Relaxed point defects in ZnSnIn2N4 (Pmn21)

Each is one defect in a periodic cell, named by the atoms that it adds and removes. Nearby atoms may have rearranged, and its site needn't be the most stable one. Unless it was free, the lattice is the bulk crystal's, which may come from another functional.

N in place of one Sn atom (In16N33Sn7Zn8, charge +1), loosely relaxed in r2SCAN:
64
Lattice="6.915 5.9987 -5.5981 6.915 -5.9987 -5.5981 -6.915 5.9987 -5.5981" pbc="T T T"
N 6.718 5.561 -14.473
In 5.101 4.023 -13.964
In 8.569 4.252 -13.943
N 3.442 0.95 -11.986
N 6.915 0.949 -11.906
N 10.403 0.966 -11.898
N 1.719 4.02 -11.871
N 3.396 6.955 -11.932
N 5.142 4.054 -11.816
N 8.637 4.1 -11.795
N 1.673 10.094 -11.771
In 5.161 1.971 -11.187
In 8.649 2.013 -11.217
Sn 3.403 5.024 -11.185
Zn 6.872 4.95 -11.238
In 1.696 8.026 -11.13
In 1.753 1.98 -11.035
N 0.01 5.091 -9.163
N 6.916 5.07 -9.192
N 6.894 -0.952 -9.117
N 3.457 -0.92 -9.127
N 10.323 -0.95 -9.13
N 3.474 5.193 -9.12
N 5.277 1.98 -9.024
N 8.686 1.961 -9.03
N 1.97 2.056 -8.951
N -1.728 7.987 -9.033
N 1.677 8.114 -8.954
N -1.372 1.625 -8.8
In 8.604 -2.088 -8.455
In 5.167 -2 -8.365
Zn 3.546 1.026 -8.432
Sn 6.954 0.971 -8.379
In 5.167 4.049 -8.422
In 8.627 4.025 -8.379
In 1.761 4.052 -8.445
Sn -0.006 7.009 -8.378
Zn 3.465 7.088 -8.377
Zn 10.221 0.881 -8.329
In -1.607 3.966 -8.339
N -0.579 0.692 -8.18
N -0.248 0.82 -6.842
N 6.985 -5.025 -6.368
N 3.502 0.877 -6.364
N 6.92 0.941 -6.302
N 1.684 4.069 -6.253
N 5.196 -2.04 -6.153
N -1.735 4.046 -6.206
N 5.181 4.084 -6.211
In 1.697 1.933 -5.962
Zn 6.874 5.099 -5.672
Zn 6.928 -1.004 -5.621
In -1.774 1.976 -5.648
In 5.176 1.995 -5.614
Sn -3.467 5.046 -5.605
Zn -0.013 5.024 -5.57
Sn 3.415 5.018 -5.608
In 5.273 -4.121 -5.514
Sn 3.492 -1.008 -5.544
N 1.715 1.88 -3.672
N 3.529 -1.038 -3.47
N -1.698 1.956 -3.487
Sn 0.03 0.991 -2.845
Zn 3.441 0.973 -2.846

N in place of one Sn atom (In16N33Sn7Zn8, charge -1), loosely relaxed in r2SCAN:
64
Lattice="6.915 5.9987 -5.5981 6.915 -5.9987 -5.5981 -6.915 5.9987 -5.5981" pbc="T T T"
N 6.912 5.425 -14.364
In 5.172 4.074 -13.919
In 8.655 4.075 -13.919
N 3.437 0.934 -11.977
N 10.392 0.934 -11.976
N 6.914 0.949 -11.91
N 1.714 4.04 -11.869
N 3.434 6.919 -11.943
N 5.133 4.015 -11.772
N 8.695 4.016 -11.773
N 1.691 10.084 -11.791
In 5.148 1.946 -11.168
In 8.68 1.946 -11.168
Zn 6.913 4.86 -11.197
Sn 3.41 5.008 -11.161
In 1.731 8.004 -11.183
In 1.716 1.977 -11.081
N 6.913 -0.944 -9.151
N 6.913 5.046 -9.162
N -0.001 5.104 -9.164
N 3.461 -0.952 -9.133
N 10.366 -0.951 -9.133
N 3.455 5.126 -9.101
N 8.6 1.949 -9.006
N -1.984 2.048 -9.028
N 5.229 1.95 -9.005
N 1.991 2.051 -9.029
N -1.711 8.019 -9.011
N 1.706 8.021 -9.011
In 5.196 -2.029 -8.439
In 8.631 -2.028 -8.44
Zn 3.489 0.999 -8.413
Sn 6.914 0.962 -8.369
Zn 10.34 1 -8.413
In -1.711 4.003 -8.431
In 1.708 4.002 -8.432
In 5.167 4.02 -8.408
In 8.657 4.018 -8.408
Sn -0.001 7.002 -8.38
Zn 3.477 7.033 -8.428
N 0.001 0.602 -8.097
N -0.003 0.595 -6.725
N 6.916 -5.01 -6.358
N 5.199 -1.959 -6.27
N 3.48 0.918 -6.347
N 6.914 0.947 -6.293
N -1.715 4.049 -6.239
N 1.714 4.048 -6.239
N 5.222 4.085 -6.193
In -1.694 1.939 -5.801
In 1.691 1.937 -5.805
Sn 3.503 -0.991 -5.562
Zn 6.915 -1.001 -5.623
In 5.182 2.005 -5.585
Sn -3.454 5.026 -5.612
Zn -0.001 5.013 -5.602
Sn 3.453 5.026 -5.611
Zn 6.914 5.129 -5.605
In 5.199 -4.022 -5.485
N -1.692 1.927 -3.578
N 1.689 1.927 -3.582
N 3.456 -0.875 -3.502
Sn 0 0.975 -2.835
Zn 3.434 1.034 -2.829

N in place of one Sn atom (In16N33Sn7Zn8, charge -3), loosely relaxed in r2SCAN:
64
Lattice="6.915 5.9987 -5.5981 6.915 -5.9987 -5.5981 -6.915 5.9987 -5.5981" pbc="T T T"
In 5.416 4.014 -13.986
In 8.302 4.155 -13.986
Zn 3.5 6.903 -13.994
N 3.456 0.865 -11.978
N 3.436 6.924 -11.951
N 6.881 0.924 -11.891
N 10.331 0.91 -11.925
N 1.693 4.09 -11.853
N 5.13 4.002 -11.781
N 8.623 4.036 -11.791
N 1.65 10.052 -11.753
In 1.699 1.958 -11.23
In 8.625 1.973 -11.195
Zn -0.005 4.983 -11.177
In 5.1 1.941 -11.131
Zn 6.866 4.915 -11.113
Sn 3.424 4.995 -11.15
In 1.725 7.973 -11.123
N -0.102 0.232 -9.373
N 2.393 2.258 -9.312
N -1.712 1.881 -9.151
N 3.319 -0.994 -9.078
N 6.922 -0.995 -9.126
N 10.473 -1.01 -9.085
N -0.013 5.014 -9.113
N 3.471 5.178 -9.09
N 5.297 1.859 -8.982
N 8.72 1.88 -9.009
N 6.89 4.894 -9.02
N -1.746 7.861 -9.024
N 1.694 7.948 -8.976
N -0.468 1.253 -8.763
In 5.121 -1.962 -8.383
In 8.695 -2.029 -8.392
Sn 6.994 0.919 -8.358
Zn 3.447 0.951 -8.412
In -1.718 3.937 -8.397
In 5.095 3.932 -8.418
In 1.743 3.98 -8.421
Zn -3.444 6.947 -8.392
Sn -0.013 6.946 -8.371
Zn 3.424 7.039 -8.38
In 8.636 3.948 -8.346
N 3.47 0.905 -6.355
N 6.928 0.92 -6.286
N 5.166 -1.939 -6.209
N -1.771 4.033 -6.22
N 5.159 4.028 -6.225
N 1.719 4.059 -6.226
In 5.21 -4.063 -5.76
Zn 6.815 5.177 -5.784
In 1.741 1.975 -5.652
Sn 3.425 -1.002 -5.571
In -1.769 1.97 -5.585
In 5.184 1.961 -5.577
Sn -3.512 4.999 -5.554
Zn -0.02 4.993 -5.588
Sn 3.457 5.005 -5.558
N -0.012 0.878 -5.459
N 3.453 -1.016 -3.497
N -1.822 2.008 -3.373
N 1.855 1.955 -3.439
Sn 0.011 0.965 -3.155
N 0.026 1.015 -0.99

N in place of one Sn atom (In16N33Sn7Zn8, charge +2, atomic moments summing to 0.7 μB), loosely relaxed in r2SCAN:
64
Lattice="6.915 5.9987 -5.5981 6.915 -5.9987 -5.5981 -6.915 5.9987 -5.5981" pbc="T T T"
N 6.754 5.582 -14.471
In 5.11 4.037 -13.97
In 8.571 4.206 -13.94
N 3.469 0.939 -11.984
N 6.92 0.94 -11.91
N 10.396 0.959 -11.907
N 1.721 4.044 -11.87
N 3.404 6.956 -11.935
N 5.151 4.066 -11.822
N 8.634 4.087 -11.795
N 1.673 10.096 -11.77
In 1.751 1.983 -11.205
In 5.181 1.979 -11.196
In 8.646 2.005 -11.21
Sn 3.415 5.032 -11.185
Zn 6.884 4.954 -11.244
In 1.693 8.023 -11.145
N -0.009 5.083 -9.161
N 6.914 5.071 -9.197
N 6.881 -0.951 -9.12
N 3.446 -0.932 -9.115
N 10.33 -0.943 -9.137
N 2.085 2.107 -9.095
N 3.454 5.141 -9.112
N 5.236 1.978 -9.024
N 8.663 1.959 -9.025
N -1.727 7.996 -9.033
N 1.677 8.089 -8.97
N -1.337 1.646 -8.796
In 5.163 -2.018 -8.369
In 8.6 -2.05 -8.449
Zn 3.558 0.977 -8.403
Sn 6.93 0.971 -8.38
In 5.181 4.048 -8.412
In 8.622 4.025 -8.378
In 1.721 4.089 -8.404
Sn -0.012 7.011 -8.38
Zn 3.45 7.074 -8.384
Zn 10.211 0.882 -8.33
In -1.641 3.982 -8.333
N -0.516 0.726 -8.189
N -0.186 0.855 -6.844
N 6.955 -5.035 -6.364
N 3.472 0.888 -6.351
N 6.91 0.938 -6.305
N 5.192 -2.04 -6.158
N -1.74 4.046 -6.203
N 1.682 4.041 -6.237
N 5.182 4.08 -6.207
In 1.711 1.938 -5.791
In -1.764 1.977 -5.663
Zn 6.875 5.088 -5.668
Sn 3.484 -1.016 -5.552
Zn 6.914 -1.002 -5.621
In 5.175 1.994 -5.611
Sn -3.469 5.036 -5.594
Zn -0.024 5.023 -5.568
Sn 3.42 5.018 -5.612
In 5.25 -4.117 -5.507
N 1.711 1.889 -3.583
N 3.513 -1.027 -3.479
N -1.717 1.939 -3.498
Sn -0.001 0.982 -2.838
Zn 3.458 0.968 -2.836

N in place of one Sn atom (In16N33Sn7Zn8, charge -2, atomic moments summing to 0.7 μB), loosely relaxed in r2SCAN:
64
Lattice="6.915 5.9987 -5.5981 6.915 -5.9987 -5.5981 -6.915 5.9987 -5.5981" pbc="T T T"
N 6.668 5.609 -14.831
In 5.174 4.051 -14.005
In 8.46 4.272 -14.015
N 3.477 0.924 -11.958
N 3.43 6.967 -11.964
N 6.904 0.94 -11.893
N 10.332 0.942 -11.937
N 1.715 4.075 -11.832
N 5.158 4.051 -11.836
N 8.62 4.093 -11.846
N 1.689 10.083 -11.731
In 1.707 1.962 -11.175
In 5.155 1.985 -11.168
In 8.634 2.025 -11.215
Zn 0.005 5.009 -11.186
Sn 3.436 5.039 -11.187
Zn 6.883 4.941 -11.121
In 1.72 8.003 -11.137
N 6.892 -0.956 -9.132
N 10.333 -0.955 -9.116
N 3.413 -0.923 -9.117
N -1.477 1.61 -9.144
N 1.942 2.035 -9.099
N -0.002 5.06 -9.133
N 3.455 5.169 -9.121
N 5.245 1.934 -9.009
N 8.707 1.933 -9.032
N 6.922 4.9 -9.04
N -1.71 7.963 -9.031
N 1.645 8.093 -8.972
N -0.487 0.802 -8.626
In 8.619 -2.038 -8.387
Zn 10.352 0.922 -8.398
Zn 3.46 1.024 -8.421
Sn 6.96 0.97 -8.394
In -1.63 3.834 -8.431
In 1.747 3.978 -8.448
In 5.132 4.008 -8.387
Zn -3.421 6.96 -8.389
Sn -0.014 6.979 -8.367
Zn 3.405 7.077 -8.388
In 5.139 -1.955 -8.35
In 8.663 3.986 -8.321
N 3.491 0.914 -6.355
N 6.929 0.947 -6.315
N -1.738 4.031 -6.265
N 1.704 4.066 -6.257
N 5.18 -1.97 -6.161
N 5.148 4.065 -6.207
In 5.257 -4.11 -5.773
Zn 6.851 5.155 -5.762
In 1.739 1.979 -5.689
Sn 3.447 -0.985 -5.56
In -1.767 1.992 -5.565
In 5.185 1.987 -5.602
Sn -3.447 5.03 -5.589
Zn -0.015 4.994 -5.597
Sn 3.411 5.027 -5.587
N -0.015 0.909 -5.419
N 3.526 -1.044 -3.481
N 1.883 1.96 -3.457
N -1.821 2.018 -3.357
Sn 0.033 0.978 -3.165
N 0.07 0.984 -0.989

N in place of one In atom (In15N33Sn8Zn8, charge +2), loosely relaxed in r2SCAN:
64
Lattice="6.915 5.9987 -5.5981 6.915 -5.9987 -5.5981 -6.915 5.9987 -5.5981" pbc="T T T"
N 6.914 5.075 -14.736
In 5.197 4.038 -13.981
In 8.629 4.034 -13.949
N 6.851 0.969 -11.877
N 10.527 1.003 -11.912
N 3.013 1.249 -11.856
N 1.877 3.326 -11.89
N 3.405 6.835 -11.942
N 1.847 1.992 -11.843
N 5.236 4.047 -11.82
N 8.623 4.063 -11.786
N 1.685 9.998 -11.822
In 5.118 2.031 -11.172
In 8.686 1.979 -11.205
Sn 3.501 4.909 -11.187
Zn 6.913 5.034 -11.158
In 1.748 7.93 -11.138
Zn 0.023 10.826 -11.11
N 3.419 -0.904 -9.125
N 6.899 -0.94 -9.107
N 10.371 -0.934 -9.077
N -0.04 5.091 -9.143
N 3.441 5.066 -9.142
N 6.91 5.06 -9.086
N 8.657 1.931 -9.033
N -1.714 1.961 -9.04
N 5.185 1.95 -9.019
N 1.744 7.948 -8.963
N -1.721 7.968 -8.993
In 8.624 -2.043 -8.579
N 1.752 1.969 -8.453
In 5.153 -1.954 -8.411
Sn -0.007 0.989 -8.356
Zn 3.478 0.996 -8.365
Sn 6.925 0.986 -8.4
Zn 10.381 0.996 -8.403
In 1.695 4.049 -8.418
In 5.169 4.023 -8.382
In 8.627 3.982 -8.396
Zn 3.493 6.986 -8.369
In -1.746 4.018 -8.35
Sn -0.004 6.997 -8.349
N 7.563 -4.659 -6.388
N -0.111 0.93 -6.266
N 3.541 0.916 -6.296
N 6.93 0.954 -6.319
N 5.153 -1.924 -6.24
N -1.857 4.145 -6.178
N 5.197 4.105 -6.211
N 1.716 4.204 -6.212
In 1.732 2.034 -5.943
In 5.387 -3.937 -5.596
Sn 3.425 -0.973 -5.552
In -1.803 1.995 -5.565
In 5.191 2.021 -5.58
Zn -0.043 5.037 -5.574
Sn -3.633 5.104 -5.573
Sn 3.466 5.083 -5.567
Zn 6.617 -0.827 -5.509
N 1.78 1.959 -3.682
N 3.439 -0.931 -3.467
N -1.69 1.955 -3.368
Sn 0.12 1.024 -2.955
Zn 3.436 1.045 -3.043

N in place of one In atom (In15N33Sn8Zn8, charge -2), loosely relaxed in r2SCAN:
64
Lattice="6.915 5.9987 -5.5981 6.915 -5.9987 -5.5981 -6.915 5.9987 -5.5981" pbc="T T T"
N 6.923 5.024 -14.744
In 8.673 4.002 -13.999
Zn 3.488 6.981 -13.989
In 5.189 4.005 -13.948
N 2.535 1.434 -12.109
N 6.866 0.984 -11.88
N 10.463 0.995 -11.912
N 1.664 4.294 -11.904
N 3.502 6.967 -11.941
N 5.127 3.935 -11.787
N 8.662 4.032 -11.823
N 1.855 10.086 -11.765
N 1.428 1.586 -11.517
In 4.913 1.834 -11.185
In 8.651 1.973 -11.188
Zn 6.885 4.896 -11.187
Sn 3.409 5.009 -11.234
In 1.788 7.992 -11.178
Zn 0.098 10.963 -11.184
N 6.921 -0.919 -9.15
N -0.023 5.084 -9.155
N 3.482 -0.984 -9.101
N 10.405 -0.939 -9.115
N -1.684 1.928 -9.062
N 6.946 4.985 -9.14
N 3.478 5.08 -9.148
N 5.172 1.94 -9.006
N 8.666 1.933 -9.012
N -1.789 7.923 -8.952
N 1.716 7.92 -8.998
In 1.727 4.026 -8.487
In 5.227 -1.99 -8.396
In 8.644 -1.993 -8.386
Sn 0.011 0.941 -8.358
Sn 6.915 0.987 -8.385
In -1.694 3.988 -8.365
In 5.178 4.003 -8.411
Zn 3.472 6.974 -8.37
Zn 3.499 0.931 -8.34
N 1.77 1.937 -8.344
In 8.672 3.987 -8.33
Sn -0.026 6.972 -8.346
N 7.163 -5.034 -6.415
N -0.071 0.797 -6.275
N 3.554 0.895 -6.262
N 6.917 1.057 -6.311
N 1.775 4.182 -6.27
N 5.229 -1.943 -6.221
N -1.63 3.975 -6.21
N 5.238 4.108 -6.221
In 1.726 2.014 -5.924
In 5.337 -3.997 -5.62
Sn 3.484 -1.012 -5.569
Zn 6.929 -0.911 -5.617
In -1.706 1.953 -5.56
Zn 0.037 5.024 -5.599
Sn 3.492 5.063 -5.582
Sn -3.297 5.175 -5.608
In 5.188 2.029 -5.547
N 1.692 2.023 -3.694
N 3.47 -0.966 -3.493
N -1.698 1.918 -3.371
Sn 0.097 0.957 -2.956
Zn 3.298 1.011 -2.937

N in place of one In atom (In15N33Sn8Zn8, charge +3, atomic moments summing to 0.7 μB), loosely relaxed in r2SCAN:
64
Lattice="6.915 5.9987 -5.5981 6.915 -5.9987 -5.5981 -6.915 5.9987 -5.5981" pbc="T T T"
N 6.913 5.058 -14.738
In 5.186 4.019 -13.987
In 8.633 4.015 -13.955
N 6.861 0.957 -11.89
N 10.517 0.992 -11.924
N 3.425 6.838 -11.949
N 3.011 1.27 -11.813
N 1.846 2.013 -11.805
N 1.875 3.354 -11.849
N 5.25 4.06 -11.827
N 8.616 4.062 -11.793
N 1.685 10.001 -11.833
In 5.144 2.039 -11.175
In 8.684 1.978 -11.209
Sn 3.512 4.914 -11.187
Zn 6.926 5.039 -11.164
In 1.751 7.926 -11.157
Zn 0.018 10.79 -11.108
N 3.414 -0.903 -9.124
N 6.903 -0.943 -9.118
N 10.367 -0.939 -9.086
N -0.035 5.073 -9.144
N 3.45 5.057 -9.14
N 6.916 5.074 -9.097
N 8.658 1.932 -9.038
N -1.715 1.967 -9.046
N 5.185 1.951 -9.022
N 1.747 7.94 -8.98
N -1.723 7.953 -9.007
N 1.757 1.949 -8.672
In 8.621 -2.019 -8.521
In 5.154 -1.954 -8.424
Sn -0.057 0.951 -8.362
Zn 3.501 0.984 -8.366
Sn 6.927 0.984 -8.407
Zn 10.373 0.992 -8.41
In -1.756 4.027 -8.353
In 5.185 4.025 -8.386
In 8.63 3.984 -8.408
In 1.705 4.089 -8.399
Sn 0.001 6.991 -8.363
Zn 3.494 6.988 -8.382
N 7.556 -4.632 -6.343
N 5.137 -1.905 -6.254
N 6.924 0.943 -6.325
N -0.052 0.971 -6.292
N 3.479 0.953 -6.324
N -1.858 4.146 -6.183
N 1.715 4.148 -6.222
N 5.195 4.094 -6.216
In 1.728 2.041 -5.739
In 5.357 -3.92 -5.604
Sn 3.41 -0.96 -5.571
In -1.794 2.003 -5.572
In 5.185 2.011 -5.597
Zn -0.051 5.035 -5.579
Sn -3.635 5.101 -5.573
Sn 3.471 5.074 -5.573
Zn 6.623 -0.841 -5.513
N 1.783 1.964 -3.575
N 3.438 -0.921 -3.486
N -1.682 1.952 -3.375
Zn 3.451 1.035 -2.999
Sn 0.108 1.017 -2.892

N in place of one In atom (In15N33Sn8Zn8, charge +1, atomic moments summing to 0.7 μB), loosely relaxed in r2SCAN:
64
Lattice="6.915 5.9987 -5.5981 6.915 -5.9987 -5.5981 -6.915 5.9987 -5.5981" pbc="T T T"
N 6.915 5.072 -14.737
In 5.193 4.037 -13.976
In 8.635 4.036 -13.951
Zn 3.466 6.989 -13.997
N 3.018 1.249 -11.96
N 6.848 0.973 -11.878
N 10.529 1.008 -11.911
N 1.852 3.364 -11.919
N 3.398 6.819 -11.94
N 1.826 1.999 -11.81
N 5.218 4.044 -11.813
N 8.627 4.067 -11.784
N 1.697 10.008 -11.823
In 5.089 2.017 -11.18
In 8.685 1.981 -11.204
Sn 3.452 4.877 -11.191
Zn 6.902 5.034 -11.154
In 1.751 7.938 -11.145
Zn 0.037 10.868 -11.121
N 3.422 -0.902 -9.128
N 6.908 -0.943 -9.108
N 10.374 -0.932 -9.089
N -0.034 5.087 -9.145
N 3.443 5.065 -9.139
N 6.912 5.069 -9.088
N 8.656 1.935 -9.032
N -1.717 1.963 -9.035
N 5.187 1.95 -9.022
N 1.742 7.949 -8.968
N -1.724 7.965 -8.991
In 8.637 -2.057 -8.546
N 1.754 1.965 -8.453
In 5.157 -1.958 -8.417
Sn -0.006 0.988 -8.361
Zn 3.481 0.995 -8.362
Sn 6.925 0.981 -8.399
In 1.7 4.046 -8.416
In 5.176 4.026 -8.388
In 8.628 3.992 -8.399
Sn -0.005 6.995 -8.352
Zn 3.495 6.988 -8.372
In -1.745 4.02 -8.347
N 7.533 -4.667 -6.355
N -0.116 0.925 -6.275
N 3.546 0.919 -6.299
N 6.935 0.941 -6.316
N 5.158 -1.928 -6.243
N -1.855 4.145 -6.176
N 5.211 4.107 -6.213
N 1.72 4.202 -6.214
In 1.729 2.027 -5.924
In 5.406 -3.944 -5.593
In -1.81 1.984 -5.57
In 5.196 2.016 -5.573
Zn -0.037 5.037 -5.571
Sn -3.624 5.14 -5.583
Sn 3.473 5.083 -5.572
Sn 3.437 -0.967 -5.549
Zn 6.67 -0.873 -5.526
N 1.773 1.954 -3.692
N 3.444 -0.925 -3.466
N -1.7 1.955 -3.383
Zn 3.416 1.053 -2.963
Sn 0.118 1.036 -2.918

N in place of one In atom (In15N33Sn8Zn8, charge -1, atomic moments summing to 0.7 μB), loosely relaxed in r2SCAN:
64
Lattice="6.915 5.9987 -5.5981 6.915 -5.9987 -5.5981 -6.915 5.9987 -5.5981" pbc="T T T"
N 6.919 5.05 -14.745
In 5.174 4.037 -13.98
In 8.641 4.01 -13.977
Zn 3.478 7.002 -14.001
N 2.898 0.984 -12.001
N 6.785 1.009 -11.882
N 10.495 1.019 -11.909
N 1.691 4.199 -11.873
N 3.49 7.003 -11.946
N 5.138 4.037 -11.818
N 8.648 4.051 -11.811
N 1.71 9.969 -11.809
N 1.705 1.407 -11.439
In 4.932 1.992 -11.211
In 8.644 1.977 -11.211
Sn 3.401 5.046 -11.239
Zn 6.886 4.967 -11.18
In 1.729 7.915 -11.169
Zn 0.041 10.923 -11.174
N -0.032 5.094 -9.164
N 3.468 5.105 -9.154
N 3.453 -0.955 -9.129
N 6.905 -0.928 -9.149
N 10.384 -0.913 -9.119
N -1.681 1.939 -9.062
N 5.146 1.946 -9.051
N 6.929 5.02 -9.132
N 8.642 1.921 -9.044
N 1.719 7.926 -8.98
N -1.771 7.951 -8.973
In 1.722 4.05 -8.486
In 5.208 -1.974 -8.387
In 8.646 -1.987 -8.377
Zn 3.471 0.965 -8.36
Sn 6.891 0.985 -8.411
In -1.707 4 -8.396
In 5.163 4.025 -8.418
In 8.637 3.968 -8.383
Sn -0.038 6.981 -8.357
Zn 3.494 6.989 -8.365
Sn 0.013 0.963 -8.347
N 1.761 1.97 -8.323
N 7.432 -5.047 -6.363
N -0.083 0.874 -6.258
N 3.544 0.887 -6.288
N 6.88 1 -6.338
N 1.728 4.222 -6.263
N 5.219 -1.961 -6.221
N -1.744 4.095 -6.219
N 5.198 4.103 -6.232
In 1.741 2.045 -5.91
In 5.428 -4.012 -5.622
Sn 3.484 -1.009 -5.565
Zn 6.936 -0.957 -5.632
In 5.177 2.017 -5.564
Sn -3.527 4.998 -5.6
Zn -0.004 5.059 -5.588
Sn 3.465 5.083 -5.585
In -1.727 2.004 -5.544
N 1.758 2.026 -3.667
N 3.451 -0.967 -3.488
N -1.666 1.935 -3.352
Sn 0.154 0.984 -2.922
Zn 3.352 1.012 -2.933

Zn in place of one N atom (In16N31Sn8Zn9, charge +1), loosely relaxed in r2SCAN:
64
Lattice="6.915 5.9987 -5.5981 6.915 -5.9987 -5.5981 -6.915 5.9987 -5.5981" pbc="T T T"
N 6.949 4.929 -14.915
In 5.214 3.953 -14.114
In 8.647 3.985 -14.046
Zn 5.603 6.129 -12.27
N 10.369 0.898 -11.957
N 3.462 0.996 -11.946
N 6.926 0.999 -11.943
N 8.674 4.004 -11.853
N 3.681 6.925 -11.91
N 1.681 4.076 -11.842
N 5.186 4.128 -11.843
N 1.789 10.034 -11.837
In 8.693 1.928 -11.186
In 1.711 1.999 -11.242
In 5.189 1.973 -11.194
Zn -0.02 5.041 -11.173
In 1.813 7.982 -11.219
Sn 3.355 4.994 -11.119
Zn 7.048 4.591 -10.966
N 6.918 -0.916 -9.159
N -1.751 1.985 -9.172
N 3.45 -0.918 -9.12
N 10.389 -0.945 -9.116
N 1.708 1.937 -9.07
N 3.425 5.033 -9.083
N 6.911 5.023 -9.073
N 0.006 5.052 -9.138
N 1.753 7.912 -9.061
N 5.182 1.937 -9.028
N 8.661 1.939 -9.014
N -1.729 7.894 -9.049
Sn -0.025 0.898 -8.618
Zn 10.416 1.007 -8.459
In 8.638 -1.965 -8.418
Zn 3.414 1.002 -8.397
Sn 6.925 0.989 -8.389
In -1.733 4.004 -8.44
In 1.686 3.98 -8.358
In 5.152 3.99 -8.371
In 8.693 4 -8.371
Zn -3.457 6.992 -8.395
Sn 0.018 6.968 -8.419
Zn 3.437 6.971 -8.386
In 5.188 -1.885 -8.339
N 6.912 -5.09 -6.318
N 3.318 0.988 -6.336
N 6.947 0.967 -6.315
N -1.726 4.174 -6.263
N 5.169 -1.867 -6.201
N 5.164 4.013 -6.232
N 1.704 4.061 -6.203
In 5.163 -3.982 -5.715
Zn 6.923 4.942 -5.709
Sn 3.43 -0.934 -5.584
In 5.141 1.952 -5.62
Sn 3.457 4.995 -5.593
Sn -3.461 5.08 -5.59
Zn 0.016 5.083 -5.614
In 1.54 1.995 -5.541
In -1.513 2.283 -5.351
N 3.449 -0.917 -3.525
N 1.744 1.949 -3.363
N -1.758 1.999 -3.238
Sn 0.007 0.981 -2.779

Zn in place of one N atom (In16N31Sn8Zn9, charge +3), loosely relaxed in r2SCAN:
64
Lattice="6.915 5.9987 -5.5981 6.915 -5.9987 -5.5981 -6.915 5.9987 -5.5981" pbc="T T T"
N 6.957 5.183 -14.337
In 8.72 3.944 -14.063
In 5.165 4.022 -13.965
Zn 3.471 7.006 -13.998
N 3.507 0.895 -11.99
N 10.274 0.949 -11.988
N 6.906 0.962 -11.933
N 1.734 4.159 -11.86
N 3.564 6.973 -11.94
N 5.179 4.03 -11.768
N 8.535 4.191 -11.821
N 1.749 10.04 -11.748
In 1.909 2.111 -11.364
In 5.173 1.922 -11.161
In 8.597 1.999 -11.183
Sn 3.467 5.064 -11.165
In 1.768 7.945 -11.207
Zn 6.768 4.506 -10.713
Sn -0.033 1.126 -9.333
N 6.926 -0.891 -9.183
N -1.835 2.029 -9.174
N 1.791 2.012 -9.157
N -0.009 5.07 -9.154
N 3.464 -0.917 -9.119
N 10.391 -0.906 -9.097
N 3.451 5.065 -9.104
N 5.166 1.948 -8.995
N 8.642 1.966 -9.018
N 1.725 7.921 -9.044
N -1.726 7.981 -9.019
N 6.9 5.016 -8.865
In 5.223 -1.932 -8.453
In 8.631 -1.914 -8.423
Zn 3.425 0.997 -8.399
Sn 6.908 0.999 -8.377
In -1.722 4.046 -8.404
In 1.703 4.038 -8.395
Sn -0.014 6.983 -8.402
Zn 3.44 6.974 -8.43
In 5.087 3.974 -8.287
In 8.715 3.991 -8.317
Zn 0.443 -0.039 -6.894
N 5.145 -1.828 -6.288
N 3.363 1.005 -6.335
N 6.907 0.973 -6.309
N -1.695 4.024 -6.229
N 1.718 4.061 -6.22
N 6.899 -4.998 -6.078
N 5.158 4.075 -6.135
In 4.981 -3.867 -5.775
Zn 6.92 4.902 -5.756
Zn 6.9 -0.951 -5.595
Sn 3.428 -0.908 -5.576
In -1.599 1.962 -5.598
In 5.156 1.984 -5.579
Sn -3.419 5.006 -5.583
Zn 0.005 5.046 -5.625
Sn 3.421 5.056 -5.559
In 1.64 2.034 -5.535
N 3.449 -0.917 -3.518
N -1.701 1.941 -3.381
N 1.702 1.959 -3.338
Zn 3.483 1 -2.827
Sn -0.004 0.985 -2.679

Zn in place of one N atom (In16N31Sn8Zn9, charge -1), loosely relaxed in r2SCAN:
64
Lattice="6.915 5.9987 -5.5981 6.915 -5.9987 -5.5981 -6.915 5.9987 -5.5981" pbc="T T T"
N 6.77 4.916 -14.763
In 5.099 3.932 -13.951
In 8.579 4.071 -14.009
Zn 3.448 6.995 -13.982
N 1.696 4.092 -11.956
N 3.405 6.962 -11.952
N 6.9 0.971 -11.925
N 10.387 0.975 -11.932
N 5.127 4.022 -11.793
N 8.621 4.062 -11.84
N 1.714 10.062 -11.798
In 1.751 1.988 -11.392
In 5.14 1.961 -11.192
In 8.644 1.995 -11.218
Zn 0.019 5.013 -11.2
Sn 3.402 5.034 -11.215
Zn 6.867 4.961 -11.171
In 1.719 8.003 -11.151
N 3.53 5.248 -9.162
N 3.458 -0.939 -9.133
N 6.873 -0.91 -9.142
N 10.362 -0.927 -9.089
N 8.69 1.963 -9.05
N 6.907 4.993 -9.138
N 0.03 5.086 -9.141
N -1.769 7.9 -9.058
N -1.786 1.928 -9.028
N 5.318 1.943 -9.03
N 1.709 7.983 -8.99
Zn 2 1.892 -8.937
In 8.611 -2.011 -8.523
In 5.211 -2 -8.369
Sn -0.112 0.847 -8.355
Sn 7.031 0.979 -8.368
In -1.681 3.991 -8.403
In 5.13 4.021 -8.424
In 8.638 4.01 -8.372
Sn -0.028 7.003 -8.393
Zn 3.465 7.089 -8.373
In 1.831 4.247 -8.28
Zn 3.974 0.754 -8.242
N -3.411 6.904 -6.479
N 6.902 -5.08 -6.425
N 3.471 0.913 -6.338
N 6.911 0.961 -6.306
N 5.154 4.066 -6.26
N 5.189 -1.938 -6.209
N -0.117 0.871 -6.23
N -1.74 4.06 -6.23
N 1.702 4.157 -6.09
In 1.665 2 -5.758
In 5.228 -4.021 -5.595
Sn 3.438 -1.012 -5.574
In -1.791 1.995 -5.591
In 5.18 2.023 -5.601
Sn -3.467 5.048 -5.626
Zn 6.883 5.027 -5.608
Zn -0.053 5.056 -5.584
Sn 3.478 5.067 -5.549
N 3.467 -0.995 -3.521
N 1.712 1.911 -3.541
N -1.738 1.991 -3.432
Sn -0.024 0.945 -2.893
Zn 3.43 0.947 -2.901
